Relaxed structures: P63/mmc MoTe2(0001) on Fm-3m CaF2(111)

9 cells of MoTe2(0001) on 7 of CaF2(111), with [1-210] along [2-31]; the film is strained by −4.6% and −4.6% in the plane and +3.9% along its normal. The learned potential PET-MAD placed the film on the substrate, for up to three pairs of terminations. DFT then relaxed up to 6 Å on each side of the interface, with the rest of the substrate held and the rest of the film rigid, and the same atoms of each slab alone.

The interface (42 Ca, 84 F, 36 Mo and 72 Te atoms), relaxed in r2SCAN+rVV10:
234
Lattice="-1.9187 9.9698 0 -7.6747 -6.6465 0 0 0 60.48" pbc="T T F"
F -5.752 -3.321 7.22
F -7.67 0.002 7.22
F -3.833 0.002 7.22
F -9.589 3.325 7.22
F -5.752 3.325 7.22
F -1.914 3.325 7.22
F -3.833 6.649 7.22
Ca -7.673 -2.217 8.029
Ca -3.835 -2.217 8.029
Ca -5.754 1.106 8.029
Ca -1.917 1.106 8.029
Ca -7.673 4.429 8.029
Ca -3.835 4.429 8.029
Ca -1.917 7.753 8.029
F -7.67 -4.431 8.819
F -5.752 -1.108 8.819
F -1.914 -1.108 8.819
F -7.67 2.216 8.819
F -3.833 2.216 8.819
F -5.752 5.539 8.819
F -1.914 5.539 8.819
F -7.674 -2.216 10.361
F -3.837 -2.216 10.361
F -5.756 1.107 10.361
F -1.918 1.107 10.361
F -7.674 4.431 10.361
F -3.837 4.43 10.361
F -1.918 7.754 10.361
Ca -7.678 -4.432 11.145
Ca -5.76 -1.108 11.145
Ca -1.922 -1.108 11.145
Ca -7.678 2.215 11.145
Ca -3.841 2.215 11.145
Ca -5.76 5.538 11.145
Ca -1.922 5.538 11.145
F -5.756 -3.325 11.934
F -7.675 -0.002 11.934
F -3.837 -0.002 11.934
F -5.756 3.322 11.934
F -1.919 3.322 11.934
F -3.837 6.645 11.934
F -1.919 9.968 11.934
F -7.675 -4.431 13.505
F -5.756 -1.108 13.505
F -1.919 -1.108 13.505
F -7.675 2.216 13.505
F -3.837 2.216 13.505
F -5.756 5.539 13.505
F -1.919 5.539 13.505
Ca -5.756 -3.323 14.288
Ca -7.675 0 14.288
Ca -3.837 0 14.288
Ca 0 0 14.288
Ca -5.756 3.323 14.288
Ca -1.919 3.323 14.288
Ca -3.837 6.646 14.288
F -7.675 -2.216 15.071
F -3.837 -2.216 15.071
F -5.756 1.108 15.071
F -1.919 1.108 15.071
F -7.675 4.431 15.071
F -3.837 4.431 15.071
F -1.919 7.754 15.071
F -5.756 -3.323 16.638
F -7.675 0 16.638
F -3.837 0 16.638
F 0 0 16.638
F -5.756 3.323 16.638
F -1.919 3.323 16.638
F -3.837 6.646 16.638
Ca -7.675 -2.216 17.421
Ca -3.837 -2.216 17.421
Ca -5.756 1.108 17.421
Ca -1.919 1.108 17.421
Ca -7.675 4.431 17.421
Ca -3.837 4.431 17.421
Ca -1.919 7.754 17.421
F -7.675 -4.431 18.205
F -5.756 -1.108 18.205
F -1.919 -1.108 18.205
F -7.675 2.216 18.205
F -3.837 2.216 18.205
F -5.756 5.539 18.205
F -1.919 5.539 18.205
F -7.675 -2.216 19.771
F -3.839 -2.215 19.771
F -5.756 1.109 19.771
F -1.92 1.109 19.77
F -7.674 4.432 19.77
F -3.837 4.43 19.771
F -1.918 7.754 19.769
Ca -7.676 -4.433 20.547
Ca -5.756 -1.106 20.547
Ca -1.919 -1.108 20.548
Ca -7.675 2.217 20.548
Ca -3.838 2.216 20.549
Ca -5.754 5.538 20.548
Ca -1.919 5.539 20.548
F -5.756 -3.323 21.337
F -7.677 0 21.336
F -3.837 0.001 21.339
F -5.756 3.323 21.342
F -1.919 3.323 21.34
F -3.837 6.648 21.336
F -1.918 9.969 21.334
F -7.675 -4.444 22.88
F -5.759 -1.101 22.881
F -1.911 -1.106 22.878
F -7.683 2.214 22.881
F -3.838 2.214 22.885
F -5.747 5.542 22.881
F -1.925 5.544 22.881
Ca -5.753 -3.324 23.648
Ca -7.68 0.005 23.659
Ca -3.839 0.004 23.665
Ca -5.753 3.325 23.672
Ca -1.924 3.317 23.666
Ca -3.832 6.647 23.665
Ca -1.92 9.966 23.664
F -7.684 -2.229 24.415
F -3.833 -2.197 24.433
F -7.657 4.43 24.443
F -5.772 1.118 24.458
F -1.919 1.098 24.466
F -3.832 4.429 24.468
F -1.924 7.753 24.475
Te -6.682 -5.181 27.578
Te -4.117 -2.987 27.582
Te -7.297 -1.858 27.588
Te -1.552 -0.761 27.563
Te -4.738 0.34 27.571
Te -7.941 1.459 27.565
Te -2.189 2.578 27.567
Te -5.396 3.67 27.565
Te -2.828 5.892 27.564
Mo -7.952 -3.706 29.434
Mo -5.381 -1.498 29.438
Mo -8.587 -0.382 29.428
Mo -2.823 0.722 29.421
Mo -6.024 1.821 29.421
Mo -9.228 2.932 29.423
Mo -3.474 4.047 29.419
Mo -6.676 5.141 29.43
Mo -4.11 7.363 29.424
Te -6.675 -5.191 31.286
Te -4.107 -2.981 31.287
Te -7.307 -1.859 31.289
Te -1.551 -0.759 31.28
Te -4.741 0.353 31.283
Te -7.943 1.461 31.281
Te -2.196 2.571 31.282
Te -5.389 3.668 31.28
Te -2.832 5.889 31.281
Te -7.947 -3.712 34.83
Te -5.388 -1.497 34.83
Te -8.586 -0.389 34.83
Te -2.83 0.719 34.83
Te -6.028 1.827 34.83
Te -9.226 2.934 34.83
Te -3.47 4.042 34.83
Te -6.668 5.15 34.83
Te -4.109 7.365 34.83
Mo -6.667 -5.188 36.687
Mo -4.109 -2.973 36.687
Mo -7.306 -1.865 36.687
Mo -1.55 -0.757 36.687
Mo -4.748 0.35 36.687
Mo -7.946 1.458 36.687
Mo -2.19 2.566 36.687
Mo -5.388 3.674 36.687
Mo -2.829 5.889 36.687
Te -7.946 -3.711 38.545
Te -5.388 -1.496 38.545
Te -8.586 -0.388 38.545
Te -2.83 0.72 38.545
Te -6.028 1.827 38.545
Te -9.226 2.935 38.545
Te -3.47 4.043 38.545
Te -6.667 5.151 38.545
Te -4.109 7.366 38.545
Te -6.667 -5.19 42.228
Te -4.108 -2.975 42.228
Te -7.306 -1.867 42.228
Te -1.55 -0.759 42.228
Te -4.748 0.349 42.228
Te -7.946 1.456 42.228
Te -2.19 2.564 42.228
Te -5.388 3.672 42.228
Te -2.829 5.888 42.228
Mo -7.947 -3.714 44.085
Mo -5.388 -1.499 44.085
Mo -8.586 -0.391 44.085
Mo -2.83 0.717 44.085
Mo -6.028 1.825 44.085
Mo -9.226 2.932 44.085
Mo -3.47 4.04 44.085
Mo -6.667 5.148 44.085
Mo -4.109 7.363 44.085
Te -6.668 -5.189 45.942
Te -4.109 -2.974 45.942
Te -7.307 -1.866 45.942
Te -1.551 -0.758 45.942
Te -4.749 0.349 45.942
Te -7.947 1.457 45.942
Te -2.191 2.565 45.942
Te -5.388 3.673 45.942
Te -2.83 5.888 45.942
Te -7.952 -3.712 49.504
Te -5.394 -1.497 49.504
Te -8.591 -0.389 49.504
Te -2.835 0.719 49.504
Te -6.033 1.826 49.504
Te -9.231 2.934 49.504
Te -3.475 4.042 49.504
Te -6.673 5.15 49.504
Te -4.114 7.365 49.504
Mo -6.673 -5.189 51.361
Mo -4.115 -2.973 51.361
Mo -7.313 -1.866 51.361
Mo -1.557 -0.758 51.361
Mo -4.755 0.35 51.361
Mo -7.952 1.458 51.361
Mo -2.196 2.565 51.361
Mo -5.394 3.673 51.361
Mo -2.836 5.889 51.361
Te -7.951 -3.71 53.213
Te -5.393 -1.495 53.213
Te -8.59 -0.387 53.213
Te -2.834 0.721 53.213
Te -6.032 1.828 53.213
Te -9.23 2.936 53.213
Te -3.474 4.044 53.213
Te -6.672 5.152 53.213
Te -4.114 7.367 53.213

The strained slab of P63/mmc MoTe2(0001) alone (36 Mo and 72 Te atoms), relaxed in r2SCAN+rVV10:
108
Lattice="-1.9187 9.9698 0 -7.6747 -6.6465 0 0 0 40.32" pbc="T T F"
Te -6.681 -5.182 7.333
Te -4.123 -2.967 7.334
Te -7.321 -1.859 7.334
Te -1.565 -0.752 7.333
Te -4.763 0.357 7.333
Te -7.962 1.464 7.333
Te -2.204 2.572 7.334
Te -5.402 3.68 7.333
Te -2.844 5.896 7.333
Mo -7.962 -3.705 9.186
Mo -5.404 -1.489 9.185
Mo -8.602 -0.381 9.185
Mo -2.847 0.726 9.185
Mo -6.044 1.834 9.185
Mo -9.242 2.942 9.185
Mo -3.486 4.05 9.185
Mo -6.683 5.157 9.185
Mo -4.125 7.373 9.185
Te -6.683 -5.183 11.042
Te -4.125 -2.967 11.042
Te -7.323 -1.859 11.042
Te -1.567 -0.751 11.043
Te -4.766 0.356 11.042
Te -7.963 1.464 11.042
Te -2.207 2.572 11.042
Te -5.405 3.68 11.042
Te -2.846 5.896 11.043
Te -7.959 -3.709 14.604
Te -5.4 -1.494 14.604
Te -8.598 -0.386 14.604
Te -2.842 0.722 14.604
Te -6.04 1.83 14.604
Te -9.238 2.937 14.604
Te -3.482 4.045 14.604
Te -6.679 5.153 14.604
Te -4.121 7.368 14.604
Mo -6.679 -5.186 16.461
Mo -4.12 -2.97 16.461
Mo -7.318 -1.862 16.461
Mo -1.562 -0.754 16.461
Mo -4.76 0.353 16.461
Mo -7.958 1.461 16.461
Mo -2.202 2.569 16.461
Mo -5.4 3.677 16.461
Mo -2.841 5.892 16.461
Te -7.958 -3.709 18.319
Te -5.4 -1.493 18.319
Te -8.598 -0.385 18.319
Te -2.842 0.723 18.319
Te -6.04 1.83 18.319
Te -9.237 2.938 18.319
Te -3.481 4.046 18.319
Te -6.679 5.154 18.319
Te -4.121 7.369 18.319
Te -6.678 -5.187 22.002
Te -4.12 -2.972 22.002
Te -7.318 -1.864 22.002
Te -1.562 -0.756 22.002
Te -4.76 0.352 22.002
Te -7.958 1.459 22.002
Te -2.201 2.567 22.002
Te -5.399 3.675 22.002
Te -2.841 5.89 22.002
Mo -7.958 -3.711 23.859
Mo -5.4 -1.496 23.859
Mo -8.598 -0.388 23.859
Mo -2.842 0.72 23.859
Mo -6.04 1.828 23.859
Mo -9.238 2.935 23.859
Mo -3.481 4.043 23.859
Mo -6.679 5.151 23.859
Mo -4.121 7.366 23.859
Te -6.679 -5.186 25.716
Te -4.121 -2.971 25.716
Te -7.319 -1.863 25.716
Te -1.563 -0.755 25.716
Te -4.761 0.352 25.716
Te -7.958 1.46 25.716
Te -2.203 2.568 25.716
Te -5.4 3.676 25.716
Te -2.842 5.891 25.716
Te -7.963 -3.709 29.278
Te -5.405 -1.494 29.278
Te -8.603 -0.386 29.278
Te -2.847 0.722 29.278
Te -6.045 1.829 29.278
Te -9.243 2.937 29.278
Te -3.487 4.045 29.278
Te -6.684 5.152 29.278
Te -4.126 7.368 29.278
Mo -6.685 -5.186 31.135
Mo -4.127 -2.97 31.135
Mo -7.324 -1.863 31.135
Mo -1.569 -0.755 31.135
Mo -4.766 0.353 31.135
Mo -7.964 1.461 31.135
Mo -2.208 2.568 31.135
Mo -5.406 3.676 31.135
Mo -2.848 5.891 31.135
Te -7.963 -3.707 32.987
Te -5.404 -1.492 32.987
Te -8.602 -0.384 32.987
Te -2.846 0.724 32.987
Te -6.044 1.831 32.987
Te -9.242 2.939 32.987
Te -3.486 4.047 32.987
Te -6.684 5.155 32.987
Te -4.125 7.37 32.987
